Relaxed structures: I4/mmm In(110) on Pm-3n V3Si(100)

2 cells of In(110) on 1 of V3Si(100), with [001] along [010]; the film is strained by −0.1% and −1.0% in the plane and +1.5% along its normal. The learned potential PET-MAD placed the film on the substrate, for up to three pairs of terminations. DFT then relaxed up to 6 Å on each side of the interface, with the rest of the substrate held and the rest of the film rigid, and the same atoms of each slab alone.

The interface (In10Si5V15), relaxed in r2SCAN+rVV10:
30
Lattice="4.6735 0 0 0 4.6735 0 0 0 34.56" pbc="T T F"
Si 2.333 2.335 6.651
V 1.043 4.669 6.67
V 3.626 4.669 6.671
V 4.672 2.336 7.633
V 2.332 1.154 8.92
V 2.335 3.516 8.918
Si 4.671 4.672 8.949
V 0.001 2.336 10.045
V 1.168 0 11.223
V 3.505 0 11.223
Si 2.337 2.337 11.223
V 0 2.358 12.395
Si 0 0.003 13.548
V 2.337 1.183 13.546
V 2.338 3.511 13.551
V 0 2.332 14.789
Si 2.338 2.349 15.808
V 1.126 0.019 15.867
V 3.549 0.019 15.869
V 0.003 2.526 17.042
In 0.003 0.256 18.617
In 2.339 2.895 18.561
In 0.004 2.485 20.778
In 2.341 0.218 21.108
In 0.005 0.34 23.38
In 2.342 2.677 23.38
In 2.342 0.334 25.725
In 0.005 2.671 25.725
In 0.005 0.338 28.087
In 2.342 2.675 28.087

The strained slab of I4/mmm In(110) alone (In10), relaxed in r2SCAN+rVV10:
10
Lattice="4.6735 0 0 0 4.6735 0 0 0 23.04" pbc="T T F"
In 0.004 0.215 6.747
In 2.341 2.552 6.747
In 2.341 0.214 9.144
In 0.004 2.551 9.144
In 0.006 0.213 11.52
In 2.343 2.55 11.52
In 2.342 0.207 13.865
In 0.006 2.544 13.865
In 0.006 0.211 16.227
In 2.342 2.548 16.227

The interface (In10Si5V15), relaxed in r2SCAN+rVV10:
30
Lattice="4.6735 0 0 0 4.6735 0 0 0 35.84" pbc="T T F"
V 4.671 2.335 6.978
Si 4.673 0.001 8.068
V 2.336 1.22 8.12
V 2.337 3.453 8.109
V 0.002 2.338 9.114
V 1.18 0.002 10.387
V 3.498 0.002 10.387
Si 2.338 2.34 10.415
V 0.002 2.337 11.552
Si 4.668 0.001 12.702
V 2.331 1.159 12.715
V 2.331 3.517 12.714
V 4.662 2.338 13.893
V 1.161 0.001 15.02
V 3.484 0.001 15.016
Si 2.323 2.338 15.054
V 4.658 2.338 16.298
Si 4.654 0.002 17.2
V 2.317 1.169 17.359
V 2.317 3.508 17.36
In 4.62 2.338 19.09
In 2.227 0.004 19.933
In 4.477 0.013 21.969
In 2.092 2.347 21.971
In 2.139 0.016 24.304
In 4.476 2.352 24.304
In 4.476 0.01 26.648
In 2.139 2.346 26.648
In 2.139 0.014 29.011
In 4.476 2.35 29.011
